Relaxed surfaces of ScTeRh (P63mc)

Miller indices refer to the conventional cell with roughly a = 4.4 Å, c = 7.5 Å. A slab's termination, or an adsorbate's site, needn't be the most stable one. Unless it was free, the lattice is the bulk crystal's, which may come from another functional.

A (10-12) slab (20 Rh, 20 Sc and 20 Te atoms), relaxed in r2SCAN with the first 24 atoms held:
60
Lattice="8.7404 0 0 0 10.4979 0 0 0 28.012" pbc="T T F"
Te 2.185 9.785 11.639
Te 6.555 9.785 11.639
Rh 2.185 7.3 12.695
Rh 6.555 7.3 12.695
Te 0 2.717 13.388
Te 4.37 2.717 13.388
Rh 2.185 1.141 13.569
Rh 6.555 1.141 13.569
Sc 2.185 4.807 13.742
Sc 6.555 4.807 13.742
Sc 0 10.056 13.742
Sc 4.37 10.056 13.742
Te 0 7.056 14.262
Te 4.37 7.056 14.262
Rh 0 4.571 15.317
Rh 4.37 4.571 15.317
Te 2.185 10.486 16.01
Te 6.555 10.486 16.01
Rh 0 8.91 16.191
Rh 4.37 8.91 16.191
Sc 0 2.078 16.364
Sc 4.37 2.078 16.364
Sc 2.185 7.327 16.364
Sc 6.555 7.327 16.364
Te 4.407 8.259 7.843
Te 8.703 8.26 7.844
Rh 2.187 1.914 8.415
Sc 2.185 10.092 8.571
Sc 6.555 10.293 8.606
Te 4.699 2.265 8.681
Te 8.414 2.263 8.682
Sc 4.391 5.282 8.662
Sc 8.72 5.282 8.663
Rh 2.185 6.873 8.798
Rh 6.555 6.909 8.838
Rh 4.43 9.896 10.059
Rh 8.68 9.894 10.059
Te 2.185 5.381 10.841
Sc 2.185 2.228 10.942
Rh 4.379 3.852 10.915
Rh 8.732 3.854 10.915
Te 6.555 5.403 10.865
Sc -0.001 7.538 11.011
Sc 4.371 7.54 11.011
Sc 6.555 2.248 11.144
Te 2.193 4.317 16.794
Te 6.547 4.317 16.795
Rh 2.158 1.929 17.868
Rh 6.582 1.928 17.867
Rh 2.225 6.198 18.594
Rh 6.516 6.199 18.594
Sc 0 4.626 18.701
Sc 4.37 4.592 18.743
Te 4.37 7.891 18.841
Te 0 7.682 18.865
Sc 2.098 10.011 18.9
Sc 6.642 10.011 18.9
Te 4.37 1.736 19.562
Te 0 1.932 19.637
Rh -0.001 9.885 20.202

A (10-12) slab (10 Rh, 10 Sc and 10 Te atoms), relaxed in r2SCAN with the first 8 atoms held:
30
Lattice="4.3702 0 0 0 10.4979 0 0 0 26.9565" pbc="T T F"
Te 2.185 9.785 11.639
Rh 2.185 7.3 12.695
Te 0 2.717 13.388
Rh 2.185 1.141 13.569
Sc 2.185 4.807 13.742
Sc 0 10.056 13.742
Te 0 7.056 14.262
Rh 0 4.571 15.317
Rh 2.185 2.203 7.897
Te 0 8.265 7.926
Sc 2.185 10.314 8.498
Sc 0 5.226 8.647
Rh 2.185 6.839 8.791
Te 0 2.074 9.024
Rh 0 10.041 10.084
Te 2.185 5.405 10.86
Rh 0 3.905 10.955
Sc 0 7.555 11.004
Sc 2.185 2.246 11.066
Te 2.185 10.462 15.966
Rh 0 8.93 16.269
Sc 0 2.033 16.377
Sc 2.185 7.32 16.365
Te 2.185 4.295 16.818
Rh 2.185 1.859 17.849
Rh 2.185 6.195 18.618
Sc 0 4.566 18.737
Te 0 7.839 18.843
Sc 2.185 9.921 18.779
Te 0 1.678 19.572

A (11-22) slab (12 Rh, 12 Sc and 12 Te atoms), relaxed in r2SCAN with the first 16 atoms held:
36
Lattice="7.5694 0 0 0 8.4858 0 0 0 25.6435" pbc="T T F"
Rh 6.308 2.796 10.701
Rh 5.046 7.039 10.701
Te 1.262 3.619 11.196
Te 2.523 7.862 11.196
Sc 0 0.837 12.074
Sc 3.785 5.08 12.074
Rh 2.523 1.67 12.574
Rh 1.262 5.913 12.574
Te 5.046 2.494 13.069
Te 6.308 6.737 13.069
Sc 0 3.954 13.947
Sc 3.785 8.197 13.947
Rh 6.308 0.545 14.447
Rh 5.046 4.788 14.447
Te 1.262 1.369 14.942
Te 2.523 5.612 14.942
Te 2.574 1.634 7.368
Te 1.21 5.877 7.368
Sc 0.24 3.022 8.391
Sc 3.545 7.265 8.391
Rh 2.465 3.989 8.967
Rh 1.32 8.232 8.967
Te 6.261 0.522 9.264
Te 5.093 4.765 9.264
Sc 3.726 1.949 10.081
Sc 0.059 6.192 10.081
Sc 3.645 2.786 15.695
Sc 0.14 7.029 15.695
Rh 1.035 3.754 16.183
Rh 2.75 7.997 16.183
Sc 6.666 1.958 16.781
Sc 4.688 6.201 16.781
Rh 4.969 3.321 17.726
Rh 6.385 7.564 17.726
Te 4.246 0.704 18.036
Te 7.108 4.947 18.036

A (11-23) slab (14 Rh, 14 Sc and 14 Te atoms), relaxed in r2SCAN with the first 15 atoms held:
42
Lattice="7.5694 0 0 3.7847 9.792 0 0 0 26.4308" pbc="T T F"
Te 1.262 2.649 11.508
Rh 5.046 6.1 11.676
Sc 3.785 9.542 11.837
Te 10.093 6.813 12.32
Rh 2.523 0.472 12.488
Sc 3.785 3.914 12.649
Te 5.046 1.186 13.131
Rh 8.831 4.637 13.3
Sc 7.569 8.079 13.46
Te 6.308 5.351 13.943
Rh 10.093 8.801 14.111
Sc 7.569 2.452 14.272
Te 5.046 9.515 14.754
Rh 5.046 3.174 14.923
Sc 3.785 6.616 15.083
Te 2.519 1.369 7.361
Sc 7.399 8.477 8.043
Te 8.859 5.758 8.095
Sc 7.737 2.615 8.635
Rh 5.074 9.24 8.892
Te 9.981 9.771 8.936
Rh 2.335 3.439 9.308
Sc 3.753 6.916 9.453
Te 5.088 4.146 9.79
Rh 8.79 7.587 10.11
Sc 3.706 1.266 10.162
Rh 6.36 1.872 10.836
Te 6.325 8.224 10.821
Sc 7.648 5.338 10.934
Te 2.523 3.844 15.627
Rh 6.365 7.47 15.745
Sc 3.627 0.882 15.821
Rh 6.042 0.92 16.418
Rh 1.203 1.713 16.468
Te 8.922 8.094 16.523
Sc 7.699 5.218 16.612
Rh 2.921 5.995 17.17
Sc 4.91 3.559 17.455
Sc 4.04 9.02 17.475
Te 5.317 6.609 18.243
Te 7.236 1.871 18.629
Rh 6.727 4.437 18.692

A (10-10) slab (16 Rh, 16 Sc and 16 Te atoms), relaxed in r2SCAN:
48
Lattice="7.2739 0 0 0 8.7404 0 0 0 30.0389" pbc="T T F"
Te 0.915 6.547 8.119
Te 1.763 2.177 8.365
Sc 3.206 4.743 8.48
Sc 3.206 8.351 8.48
Rh 4.355 2.177 8.941
Rh 5.086 6.547 9.058
Te 5.687 0.155 9.967
Te 5.687 4.199 9.967
Rh 1.181 4.485 10.018
Rh 1.181 8.609 10.018
Sc 0.111 2.177 11.201
Sc 3.514 2.177 11.17
Sc 0 6.547 11.201
Sc 3.636 6.547 11.185
Te 1.96 4.383 12.493
Rh 4.628 4.369 12.486
Te 1.96 8.711 12.493
Rh 4.628 8.726 12.486
Rh 1.017 2.177 13.708
Te 5.587 2.177 13.717
Te 5.591 6.547 13.734
Rh 1.012 6.547 13.751
Sc 0.02 4.355 14.99
Sc 3.658 4.369 15
Sc 0.02 8.739 14.99
Sc 3.658 8.725 15
Rh 4.649 2.177 16.239
Te 1.954 2.177 16.255
Te 1.95 6.547 16.273
Rh 4.656 6.547 16.281
Te 5.598 0.013 17.497
Te 5.598 4.341 17.497
Rh 0.992 4.355 17.505
Rh 0.992 8.739 17.505
Sc 0 2.177 18.805
Sc 3.636 2.177 18.787
Sc 3.749 6.547 18.788
Sc 7.152 6.547 18.821
Rh 4.819 0.116 19.972
Rh 4.819 4.238 19.972
Te 2.052 4.526 20.023
Te 2.052 8.569 20.023
Rh 1.452 2.177 20.932
Rh 0.719 6.547 21.049
Sc 6.845 0.373 21.509
Sc 6.845 3.981 21.509
Te 5.401 6.547 21.624
Te 4.553 2.177 21.87

A (10-13) slab (12 Rh, 12 Sc and 12 Te atoms), relaxed in r2SCAN with the first 12 atoms held:
36
Lattice="4.3702 0 0 2.1851 13.4843 0 0 0 26.2024" pbc="T T F"
Te 2.185 7.972 11.533
Sc 2.185 11.016 11.607
Rh 4.37 12.602 11.745
Te 4.37 0.699 11.873
Rh 2.185 5.329 12.085
Sc 2.185 2.68 12.628
Te 4.37 4.785 13.575
Sc 4.37 7.829 13.648
Rh 2.185 9.416 13.787
Te 4.37 10.996 13.915
Rh 4.37 2.142 14.127
Sc 2.185 12.977 14.669
Te 4.37 0.963 7.424
Te 4.37 7.214 7.582
Sc 4.37 4.07 7.769
Rh 2.185 5.649 8.231
Sc 2.185 9.188 8.569
Rh 2.185 11.879 8.56
Sc 2.185 0.609 9.383
Te 4.37 11.134 9.532
Rh 4.37 2.363 9.741
Te 2.185 3.805 9.94
Rh 4.37 8.513 10.012
Sc 4.37 5.879 10.468
Te 2.185 1.608 15.554
Sc 2.185 4.633 15.619
Rh 4.37 6.233 15.927
Te 2.185 7.819 15.874
Rh 4.37 12.543 16.157
Sc 4.37 9.966 16.82
Sc 4.37 1.489 17.482
Rh 2.185 3.155 17.672
Te 2.185 12.038 17.821
Rh 2.185 9.23 18.008
Te 4.37 4.645 18.233
Sc 2.185 6.566 18.336

A (20-21) slab (24 Rh, 24 Sc and 24 Te atoms), relaxed in r2SCAN with the first 32 atoms held:
72
Lattice="8.7404 0 0 2.1851 15.0321 0 0 0 26.8041" pbc="T T F"
Sc 2.185 2.533 11.113
Sc 6.555 2.533 11.113
Rh 4.37 7.312 11.052
Rh 8.74 7.312 11.052
Te 4.37 0.566 11.905
Te 8.74 0.566 11.905
Sc 2.185 6.053 12.028
Sc 6.555 6.053 12.028
Te 4.37 11.761 12.21
Te 8.74 11.761 12.21
Rh 4.37 3.156 12.579
Rh 8.74 3.156 12.579
Sc 2.185 9.573 12.944
Sc 6.555 9.573 12.944
Rh 4.37 14.351 12.884
Rh 8.74 14.351 12.884
Te 4.37 7.606 13.736
Te 8.74 7.606 13.736
Sc 2.185 13.092 13.86
Sc 6.555 13.092 13.86
Te 2.185 3.769 14.041
Te 6.555 3.769 14.041
Rh 4.37 10.196 14.41
Rh 8.74 10.196 14.41
Rh 2.185 6.359 14.715
Rh 6.555 6.359 14.715
Sc 4.37 1.58 14.776
Sc 8.74 1.58 14.776
Te 4.37 14.646 15.568
Te 8.74 14.646 15.568
Sc 4.37 5.1 15.691
Sc 8.74 5.1 15.691
Te 2.186 0.614 7.391
Te 6.555 1.326 7.854
Sc 4.006 2.637 8.359
Sc 9.105 2.639 8.36
Te 2.14 12.533 8.526
Te 6.603 12.533 8.529
Rh 6.556 3.706 9.058
Rh 0.115 0.291 9.302
Rh 4.258 0.286 9.302
Rh 2.184 4.314 9.399
Sc 4.376 10.519 9.457
Sc 8.738 10.512 9.45
Te 2.186 8.57 9.968
Te 6.551 8.571 9.97
Sc 4.37 13.995 10.127
Sc 8.743 14.051 10.123
Te 4.517 4.832 10.291
Te 8.592 4.838 10.286
Rh 2.181 11.139 10.875
Rh 6.557 11.141 10.882
Te 2.236 10.788 15.809
Te 6.488 10.642 15.926
Rh 2.164 2.439 16.2
Rh 6.673 2.465 16.219
Rh 7.525 8.274 16.424
Rh 6.566 13.301 16.376
Rh 2.174 13.354 16.372
Sc 1.232 8.074 16.452
Sc 4.587 8.212 16.747
Sc 8.73 12.01 16.983
Sc 4.335 11.997 17.211
Te 4.418 2.911 17.844
Rh 8.831 6.298 17.911
Rh 2.914 9.512 17.931
Te 8.79 2.199 17.957
Sc 1.956 4.457 18.029
Sc 6.9 4.468 18.04
Rh 4.449 5.664 18.09
Te 6.518 7.371 18.752
Te 2.491 7.189 19.136

A (10-10) slab (32 Rh, 32 Sc and 32 Te atoms), relaxed in r2SCAN:
96
Lattice="7.2739 0 0 0 17.4809 0 0 0 30.0389" pbc="T T F"
Te 0.908 6.538 8.092
Te 0.908 15.279 8.092
Te 1.755 2.168 8.336
Te 1.755 10.908 8.336
Sc 3.199 4.733 8.451
Sc 3.199 8.343 8.451
Sc 3.199 13.474 8.451
Sc 3.199 17.084 8.451
Rh 4.348 2.168 8.912
Rh 4.348 10.908 8.912
Rh 5.082 6.538 9.027
Rh 5.082 15.279 9.027
Te 5.68 0.145 9.938
Te 5.68 4.191 9.938
Te 5.68 8.886 9.938
Te 5.68 12.931 9.938
Rh 1.175 4.475 9.987
Rh 1.175 8.601 9.987
Rh 1.175 13.216 9.987
Rh 1.175 17.341 9.987
Sc 3.507 2.168 11.142
Sc 3.507 10.908 11.142
Sc 0.107 2.168 11.169
Sc 3.631 6.538 11.153
Sc 7.265 6.538 11.17
Sc 0.107 10.908 11.169
Sc 3.631 15.279 11.153
Sc 7.265 15.279 11.17
Te 1.954 4.375 12.462
Rh 4.622 4.362 12.456
Te 1.954 8.701 12.462
Rh 4.622 8.715 12.456
Te 1.954 13.116 12.462
Rh 4.622 13.102 12.456
Te 1.954 17.441 12.462
Rh 4.622 17.455 12.456
Rh 1.012 2.168 13.675
Te 5.58 2.168 13.686
Rh 1.005 6.538 13.72
Te 5.584 6.538 13.704
Rh 1.012 10.908 13.675
Te 5.58 10.908 13.686
Rh 1.005 15.279 13.72
Te 5.584 15.279 13.704
Sc 0.013 4.346 14.958
Sc 3.65 4.36 14.97
Sc 0.013 8.73 14.958
Sc 3.65 8.716 14.97
Sc 0.013 13.086 14.958
Sc 3.65 13.101 14.97
Sc 0.013 17.471 14.958
Sc 3.65 17.457 14.97
Te 1.946 2.168 16.224
Rh 4.641 2.168 16.207
Te 1.942 6.538 16.242
Te 1.946 10.908 16.224
Rh 4.641 10.908 16.207
Te 1.942 15.279 16.242
Rh 4.648 6.538 16.252
Rh 4.648 15.279 16.252
Te 5.589 0.005 17.466
Rh 0.984 4.345 17.472
Te 5.589 4.331 17.466
Rh 0.984 8.732 17.472
Te 5.589 8.746 17.466
Rh 0.984 13.085 17.472
Te 5.589 13.071 17.466
Rh 0.984 17.472 17.472
Sc 3.626 2.168 18.757
Sc 7.266 2.168 18.774
Sc 3.742 6.538 18.759
Sc 7.143 6.538 18.786
Sc 3.626 10.908 18.757
Sc 7.266 10.908 18.774
Sc 3.742 15.279 18.759
Sc 7.143 15.279 18.786
Rh 4.81 0.106 19.94
Rh 4.81 4.23 19.94
Rh 4.81 8.846 19.94
Rh 4.81 12.97 19.94
Te 2.041 4.516 19.991
Te 2.041 8.56 19.991
Te 2.041 13.256 19.991
Te 2.041 17.301 19.991
Rh 1.444 2.168 20.902
Rh 1.444 10.908 20.902
Rh 0.708 6.538 21.017
Rh 0.708 15.279 21.017
Sc 6.834 0.364 21.477
Sc 6.834 3.972 21.477
Sc 6.834 9.104 21.477
Sc 6.834 12.713 21.477
Te 5.389 6.538 21.591
Te 5.389 15.279 21.591
Te 4.542 2.168 21.836
Te 4.542 10.908 21.836
